Relaxed structures from a DFT study of an O vacancy in a stack of amorphous Al2O3 between TiN(001) electrodes

They can include metastable forms and reference structures, such as a clean host or a free molecule. Learned potentials proposed many of the starting structures, and made any amorphous part.

A periodic cell (Al68N65O101Ti65), relaxed in HSE06:
299
Lattice="10.79 0 0 0 10.79 0 0.0712 -0.8978 25.9764" pbc="T T T"
Ti 6.315 2.34 0.017
N 8.3 2.721 0.047
Ti 3.855 3.937 0.008
Ti 7.804 4.78 0.013
N 0.838 7.71 0.023
N 6.684 0.217 0.064
Ti 8.688 0.606 0.095
Ti 2.066 1.424 0.117
Ti 10.265 3.115 0.055
Ti 1.223 5.721 0.063
Ti 5.489 6.468 0.093
N 7.477 6.919 0.119
Ti 9.547 7.348 0.076
Ti 2.862 8.181 0.119
N 9.113 9.357 0.051
Ti 0.338 9.692 0.144
Ti 4.662 10.656 0.124
Ti 7.145 8.97 0.167
Ti 3.337 6.05 2.003
Ti 0.034 1.115 2.126
N 2.08 1.484 2.122
Ti 4.12 1.901 2.062
N 6.232 2.316 2.095
Ti 8.346 2.722 2.141
N 10.376 3.15 2.095
Ti 1.631 3.57 2.066
N 3.743 3.981 2.054
Ti 5.832 4.413 2.115
N 7.89 4.798 2.121
Ti 9.956 5.184 2.111
N 1.252 5.637 2.089
N 5.411 6.466 2.129
N 9.554 7.284 2.149
Ti 0.857 7.679 2.13
N 2.915 8.119 2.136
Ti 5.007 8.541 2.131
Ti 2.526 10.189 2.079
N 4.569 10.622 2.133
Ti 6.63 0.232 2.163
N 8.733 0.657 2.157
Ti 7.467 6.891 2.167
N 7.064 8.959 2.154
Ti 9.128 9.361 2.193
N 0.434 9.776 2.162
Ti 4.552 -0.146 4.201
N 10.791 1.071 4.222
Ti 2.068 1.454 4.183
N 4.156 1.901 4.206
Ti 6.263 2.335 4.229
N 8.313 2.724 4.219
Ti 10.347 3.158 4.177
N 1.666 3.559 4.194
Ti 3.778 3.953 4.193
N 5.81 4.387 4.205
Ti 7.852 4.776 4.242
N 9.968 5.214 4.201
Ti 1.295 5.667 4.205
N 3.328 6.043 4.199
Ti 5.362 6.438 4.203
N 7.477 6.88 4.245
Ti 2.894 8.146 4.207
N 4.992 8.541 4.201
Ti 0.447 9.753 4.235
N 2.502 10.204 4.204
N 6.652 0.236 4.253
Ti 8.737 0.667 4.266
Ti 9.573 7.281 4.27
N 0.831 7.699 4.25
Ti 7.061 8.957 4.271
N 9.131 9.369 4.288
N 4.566 -0.176 6.303
Ti 6.65 0.179 6.345
Ti 10.799 1.075 6.323
N 2.08 1.479 6.277
Ti 4.135 1.944 6.328
N 6.226 2.312 6.289
Ti 8.301 2.716 6.334
N 10.385 3.148 6.335
Ti 1.687 3.564 6.308
N 3.733 3.97 6.257
Ti 5.759 4.398 6.283
N 7.89 4.809 6.313
Ti 10.024 5.232 6.295
N 1.249 5.631 6.295
N 5.386 6.456 6.298
N 9.568 7.283 6.343
N 2.903 8.109 6.327
Ti 4.993 8.517 6.295
N 7.058 8.939 6.33
N 0.417 9.78 6.329
Ti 2.495 10.211 6.339
N 8.724 0.652 6.355
Ti 3.293 5.986 6.377
Ti 7.496 6.922 6.359
Ti 0.826 7.692 6.377
Ti 9.12 9.357 6.355
Ti 4.456 -0.246 8.323
Ti 1.992 1.385 8.302
Ti 6.319 2.39 8.293
Ti 3.814 3.938 8.286
Ti 7.894 4.724 8.315
Ti 1.24 5.666 8.329
Ti 5.388 6.442 8.311
Ti 9.552 7.21 8.342
Ti 6.953 8.949 8.339
Ti 8.82 0.743 8.374
Ti 10.273 3.214 8.406
N 5.819 4.377 8.408
N 9.96 5.238 8.386
Ti 2.951 8.211 8.392
N 4.985 8.53 8.425
Ti 0.497 9.759 8.353
N 6.642 0.234 8.525
N 10.798 1.068 8.466
N 4.154 1.891 8.481
N 8.322 2.722 8.506
N 1.652 3.574 8.47
N 2.471 10.203 8.481
N 3.364 6.025 8.574
N 7.461 6.862 8.572
N 0.816 7.679 8.635
N 9.142 9.348 8.562
O 4.648 -0.051 10.445
Al 6.578 0.382 10.401
O 2.19 1.578 10.409
Al 4.116 1.912 10.419
Al 1.634 3.462 10.411
O 3.53 3.86 10.4
O 6.085 2.232 10.478
O 10.608 3.565 10.468
Al 3.551 5.79 10.481
Al 7.205 6.791 10.465
O 2.79 8.175 10.533
O 7.236 8.78 10.463
Al 9.145 9.319 10.537
O 8.528 0.349 10.602
O 7.879 4.99 10.595
O 5.406 6.384 10.595
O 0.297 9.632 10.591
O 1.587 5.792 10.734
Al 0.927 7.787 10.68
O 9.705 7.508 10.873
Al 1.226 0.249 11.184
Al 6.847 3.64 11.302
Al 9.386 4.337 11.426
Al 3.781 9.395 11.352
O 8.369 2.894 11.921
O 10.765 1.131 12.091
Al 8.963 1.208 12.122
O 6.603 0.014 12.164
O 4.308 1.876 12.242
O 1.683 3.344 12.218
Al 6.854 8.98 12.237
O 2.487 10.331 12.247
O 3.588 5.999 12.29
O 7.264 7.084 12.329
O 5.062 8.591 12.391
O 5.972 4.577 12.55
Al 1.844 5.892 12.536
Al 5.349 6.443 12.503
O 8.695 9.16 12.525
Al 9.169 7.271 12.717
O 0.99 7.513 12.66
O 9.746 5.452 12.812
Al 3.053 2.676 13.089
Al 5.527 0.936 13.183
Al 0.681 2.226 13.274
O 8.871 0.628 13.844
O 6.39 2.147 14.024
Al 5.703 3.689 14.038
O 1.455 5.01 13.988
Al 2.714 -0.253 14.096
O 4.515 -0.13 14.094
O 10.104 2.943 14.171
O 3.917 3.638 14.283
O 5.207 6.974 14.274
Al 1.33 8.26 14.255
O 3.011 8.72 14.338
Al 8.563 9.675 14.323
Al 10.564 4.68 14.44
Al 4.825 8.792 14.376
O 9.31 7.987 14.558
O 6.768 9.405 14.554
O 0.869 9.983 14.646
Al 9.083 1.669 15.28
Al 2.583 4.074 15.434
O 6.25 4.721 15.372
O 9.383 5.471 15.518
O 0.872 7.162 15.543
Al 4.913 5.924 15.606
O 2.689 0.58 15.831
O 3.183 5.655 15.911
Al 0.998 0.125 16.122
O 0.896 4.016 16.057
Al 9.951 7.147 16.098
O 8.38 -0.091 16.157
Al 7.919 4.717 16.163
O 8.105 2.88 16.283
O 4.902 9.065 16.298
Al 6.426 10.094 16.26
O 10.583 1.439 16.354
O 5.787 1.029 16.636
Al 4.002 1.369 16.746
O 3.439 3.075 16.87
Al 1.799 6.222 16.928
O 5.149 6.503 17.223
O 9.883 8.625 17.224
Al 0.339 2.906 17.269
Al 6.817 2.258 17.426
O 7.725 5.704 17.541
Al 4.2 7.991 17.531
O 2.445 7.792 17.628
O 1.126 -0.591 17.753
O 0.172 6.547 17.755
Al 8.786 9.893 17.768
O 7.065 9.435 17.851
O 5.997 3.642 18.142
Al 0.748 8.394 18.096
Al 6.176 5.436 18.209
O 1.915 4.959 18.296
O 3.798 0.762 18.376
O 1.506 2.209 18.399
O 10.058 3.775 18.393
Al 2.836 3.488 18.594
Al 2.067 0.565 18.693
O 7.891 1.506 18.724
Al 0.209 5.282 19.096
O 4.782 8.083 19.193
Al 8.911 2.85 19.376
Al 6.31 8.903 19.365
O 9.289 9.979 19.516
O 5.461 5.51 19.82
O 0.488 8.329 19.866
O 9.638 6.182 20.037
O 5.728 1.924 20.114
O 3.728 3.31 20.111
O 5.739 -0.455 20.15
Al 4.308 0.775 20.213
Al 6.978 0.79 20.213
Al 5.696 3.695 20.175
O 7.756 3.9 20.155
O 7.548 8.02 20.2
O 2.476 0.262 20.295
Al 9.443 8.022 20.258
O 9.999 1.962 20.455
Al 4.516 6.851 20.532
O 0.898 4.485 20.627
O 2.793 6.751 20.709
Al 9.647 0.256 20.951
Al 8.654 5.13 21.069
Al 1.718 8.045 21.153
Al 0.192 3.073 21.526
O 7.971 0.358 21.589
O 5.363 7.566 21.901
O 0.162 0.056 22.049
Al 2.017 0.393 21.998
O 3.986 1.121 22.002
O 5.561 3.726 22.002
Al 1.638 5.416 21.974
Al 7.274 7.704 21.989
O 9.173 8.198 22.016
O 1.723 2.33 22.075
Al 3.772 3.104 22.058
O 9.656 4.11 22.099
O 7.492 5.924 22.085
O 2.366 9.333 22.114
O 0.825 6.957 22.24
O 3.219 4.84 22.479
Al 6.608 4.691 23.087
Al 10.355 7.678 23.245
Al 7.405 -0.196 23.314
O 6.837 8.837 23.349
O 0.949 4.422 23.586
Al 5.071 8.162 23.641
Al 4.425 0.888 23.806
Al 10.728 0.145 23.913
O 1.986 0.365 23.882
O 6.212 0.978 23.861
O 3.57 2.649 23.873
Al 1.624 2.654 23.948
Al 9.794 4.506 23.88
Al 3.731 5.644 23.947
O 3.307 7.407 23.89
Al 2.462 9.214 23.92
O 4.297 9.786 23.929
O 10.681 2.029 23.967
O 7.971 4.069 24.024
O 5.485 5.714 23.975
O 9.666 6.307 24.044
O 0.509 8.989 24.031
O 8.967 -0.211 24.051
N 3.385 5.174 25.74
N 5.148 7.725 25.829
N 4.239 0.976 25.858
N 1.741 2.654 25.891
N 5.886 3.495 25.937
N 10.034 4.299 25.863
N 2.544 9.291 25.914
N 10.859 0.156 25.961

A periodic cell (Al68N65O102Ti65), relaxed in HSE06:
300
Lattice="10.79 0 0 0 10.79 0 0.0712 -0.8978 25.9764" pbc="T T T"
Ti 6.316 2.315 0.02
Ti 3.855 3.929 0.016
Ti 7.81 4.753 0.019
N 0.837 7.692 0.029
N 6.684 0.201 0.073
Ti 8.682 0.614 0.095
Ti 2.07 1.4 0.121
N 8.302 2.707 0.056
Ti 10.27 3.112 0.061
Ti 1.228 5.716 0.057
Ti 5.492 6.474 0.098
N 7.477 6.909 0.126
Ti 9.552 7.315 0.079
Ti 2.857 8.156 0.119
N 9.114 9.345 0.062
Ti 0.337 9.67 0.148
Ti 4.667 10.624 0.126
Ti 7.152 8.963 0.17
Ti 3.326 6.035 2.004
Ti 0.035 1.099 2.139
N 2.076 1.48 2.129
Ti 4.115 1.902 2.078
N 6.231 2.312 2.098
N 10.377 3.143 2.106
Ti 1.632 3.547 2.075
N 3.741 3.971 2.063
Ti 5.83 4.406 2.119
N 7.892 4.794 2.128
Ti 9.96 5.19 2.102
N 1.249 5.626 2.096
N 5.409 6.453 2.133
Ti 0.845 7.679 2.143
N 2.911 8.114 2.135
Ti 5.009 8.528 2.131
Ti 2.512 10.196 2.074
N 4.566 10.618 2.127
Ti 6.631 0.23 2.175
N 8.733 0.649 2.158
Ti 8.347 2.729 2.158
Ti 7.476 6.879 2.176
N 9.555 7.279 2.162
N 7.062 8.951 2.153
Ti 9.129 9.345 2.191
N 0.431 9.772 2.165
N 10.787 1.077 4.224
Ti 2.068 1.456 4.184
N 4.152 1.904 4.21
Ti 6.252 2.342 4.235
N 8.308 2.727 4.23
Ti 10.346 3.173 4.197
N 1.663 3.562 4.209
Ti 3.773 3.965 4.194
N 5.802 4.39 4.207
N 9.967 5.216 4.236
Ti 1.29 5.669 4.225
N 3.321 6.045 4.21
Ti 5.353 6.434 4.204
N 7.474 6.88 4.244
Ti 2.89 8.147 4.222
N 4.988 8.541 4.199
Ti 0.438 9.757 4.234
N 2.496 10.209 4.204
Ti 4.546 10.641 4.192
N 6.645 0.24 4.252
Ti 8.731 0.668 4.272
Ti 7.844 4.783 4.252
Ti 9.57 7.273 4.286
N 0.826 7.699 4.255
Ti 7.059 8.953 4.271
N 9.125 9.372 4.28
N 4.555 -0.161 6.294
Ti 6.636 0.201 6.326
Ti 10.79 1.108 6.319
N 2.071 1.496 6.287
Ti 4.128 1.941 6.319
N 6.22 2.32 6.292
Ti 8.303 2.726 6.324
Ti 1.659 3.602 6.334
N 3.727 3.976 6.303
Ti 5.776 4.397 6.29
N 7.89 4.819 6.33
N 1.24 5.641 6.308
N 5.382 6.465 6.294
Ti 7.487 6.935 6.347
N 9.553 7.298 6.337
N 2.895 8.117 6.293
Ti 4.995 8.54 6.282
N 7.052 8.957 6.327
N 0.406 9.785 6.328
Ti 2.488 10.203 6.349
N 8.718 0.67 6.354
N 10.375 3.16 6.36
Ti 10.015 5.234 6.37
Ti 3.274 6.001 6.396
Ti 0.811 7.672 6.367
Ti 9.104 9.377 6.355
Ti 4.448 -0.205 8.317
Ti 2 1.359 8.311
Ti 6.303 2.418 8.305
Ti 7.838 4.75 8.343
Ti 5.426 6.422 8.289
Ti 9.522 7.298 8.331
Ti 2.931 8.26 8.305
Ti 6.917 8.965 8.331
Ti 0.471 9.804 8.335
Ti 8.799 0.728 8.375
Ti 3.825 3.951 8.364
N 5.806 4.399 8.428
Ti 1.246 5.698 8.351
N 4.964 8.546 8.398
N 6.628 0.244 8.511
N 10.777 1.083 8.473
N 4.145 1.888 8.454
N 8.315 2.735 8.487
Ti 10.269 3.181 8.454
N 1.645 3.579 8.454
N 7.439 6.905 8.537
N 2.466 10.207 8.505
N 9.947 5.293 8.577
N 3.343 6.064 8.626
N 0.813 7.731 8.633
N 9.116 9.364 8.551
O 4.66 -0.013 10.435
Al 6.588 0.42 10.409
O 2.125 1.528 10.425
Al 4.177 1.944 10.422
O 6.114 2.271 10.422
Al 1.665 3.351 10.376
O 3.506 3.685 10.379
Al 3.677 6.407 10.43
O 10.631 3.589 10.464
O 7.941 5.052 10.523
Al 7.326 6.889 10.482
O 2.886 8.11 10.522
O 7.17 8.861 10.489
Al 9.049 9.331 10.525
O 8.512 0.336 10.565
O 5.469 6.524 10.603
O 0.222 9.571 10.604
Al 9.887 5.223 10.708
O 9.334 7.373 10.729
Al 0.976 7.865 10.672
O 1.03 5.969 10.757
Al 1.155 0.217 11.2
Al 7.041 3.66 11.316
Al 3.791 9.472 11.359
O 10.687 1.123 12.047
O 8.205 2.712 12.098
O 3.488 6.032 12.147
O 6.633 0.086 12.191
Al 8.86 1.145 12.153
O 4.362 1.898 12.241
O 1.695 3.489 12.192
O 2.442 10.28 12.189
Al 6.806 9.044 12.326
O 7.188 7.141 12.387
O 5.013 8.677 12.397
O 5.984 4.582 12.522
Al 1.729 5.955 12.472
Al 5.38 6.386 12.499
O 8.707 9.17 12.516
O 9.653 5.633 12.604
O 0.987 7.663 12.595
Al 9.013 7.327 12.784
Al 3.104 2.792 12.977
Al 0.581 2.366 13.053
Al 5.534 0.964 13.242
O 2.02 1.612 13.768
O 8.893 0.617 13.92
O 1.207 5.214 13.907
Al 5.729 3.687 14.02
Al 2.649 -0.147 14.075
O 4.466 -0.089 14.105
O 10.126 3.038 14.108
Al 10.339 4.828 14.064
O 6.319 2.126 14.209
O 5.121 6.968 14.219
Al 1.308 8.303 14.244
O 3.921 3.632 14.284
O 2.97 8.784 14.336
Al 4.756 8.824 14.345
O 6.733 9.374 14.448
Al 8.569 9.676 14.41
O 9.262 7.957 14.576
O 0.808 9.999 14.645
Al 9.193 1.845 15.153
O 6.28 4.751 15.336
O 9.373 5.439 15.422
Al 4.953 5.948 15.59
O 0.886 7.243 15.582
Al 2.862 3.868 15.702
O 3.249 5.565 15.913
O 2.678 0.513 15.96
Al 0.97 0.084 16.14
O 1.182 3.824 16.075
Al 7.935 4.697 16.14
Al 9.961 7.081 16.09
O 8.34 -0.402 16.169
O 8.139 2.868 16.245
O 10.556 1.419 16.321
O 4.916 9.005 16.277
Al 6.469 9.979 16.274
O 5.854 0.907 16.686
Al 4.077 1.176 16.812
Al 1.822 6.125 16.866
O 3.659 2.929 17.017
Al 0.424 2.834 17.244
O 5.207 6.484 17.221
O 9.853 8.458 17.313
Al 6.864 2.198 17.387
O 7.779 5.684 17.521
Al 4.216 7.945 17.541
O 2.473 7.694 17.63
O 0.208 6.406 17.705
Al 8.752 9.725 17.804
O 1.078 10.113 17.76
O 7.016 9.344 17.927
O 6.103 3.603 18.132
Al 0.768 8.284 18.063
Al 6.232 5.399 18.201
O 1.99 4.889 18.309
O 3.844 0.542 18.421
O 1.567 2.111 18.398
O 10.119 3.7 18.361
Al 2.089 0.445 18.682
O 7.924 1.447 18.704
Al 2.864 3.403 18.659
Al 0.254 5.204 19.073
O 4.756 8.023 19.224
Al 8.948 2.79 19.34
Al 6.287 8.828 19.438
O 9.288 9.892 19.541
O 5.492 5.446 19.81
O 0.518 8.243 19.846
O 9.672 6.115 20.025
O 5.737 1.854 20.082
O 5.759 -0.528 20.246
Al 4.323 0.687 20.243
Al 6.998 0.728 20.189
O 3.763 3.253 20.155
Al 5.753 3.629 20.168
O 7.805 3.833 20.157
O 7.557 7.934 20.213
Al 9.464 7.958 20.244
O 2.461 0.24 20.315
O 10.027 1.909 20.438
Al 4.527 6.768 20.536
O 0.935 4.429 20.619
O 2.799 6.672 20.747
Al 9.661 0.206 20.943
Al 8.69 5.072 21.068
Al 1.729 8.002 21.15
Al 0.213 3.023 21.501
O 7.99 0.334 21.584
Al 1.698 5.4 21.927
O 5.377 7.506 21.898
Al 2.012 0.364 22.011
O 3.997 1.081 22.019
O 5.605 3.669 22.002
Al 7.304 7.646 21.997
O 9.195 8.146 22.01
O 0.161 0.024 22.065
O 1.723 2.295 22.099
Al 3.813 3.059 22.068
O 9.7 4.067 22.11
O 7.522 5.866 22.086
O 2.37 9.291 22.115
O 0.842 6.913 22.245
O 3.247 4.789 22.49
Al 6.631 4.648 23.093
Al 10.374 7.639 23.242
Al 7.413 -0.221 23.295
O 6.845 8.802 23.34
O 0.979 4.41 23.643
Al 5.076 8.139 23.614
Al 4.431 0.857 23.818
Al 10.73 0.123 23.924
O 1.99 0.322 23.892
O 6.219 0.943 23.87
O 3.584 2.616 23.886
Al 9.823 4.477 23.885
O 3.325 7.376 23.893
Al 2.462 9.188 23.923
O 4.304 9.756 23.934
O 10.691 2.007 23.994
Al 1.631 2.65 23.959
O 7.995 4.038 24.035
Al 3.744 5.61 23.951
O 5.5 5.673 23.978
O 0.511 8.957 24.039
O 8.966 -0.23 24.06
O 9.674 6.279 24.051
N 3.395 5.157 25.748
N 5.153 7.7 25.848
N 4.24 0.954 25.87
N 1.746 2.64 25.905
N 5.889 3.482 25.947
N 10.034 4.284 25.879
N 2.547 9.265 25.917
N 0.071 0.139 25.974
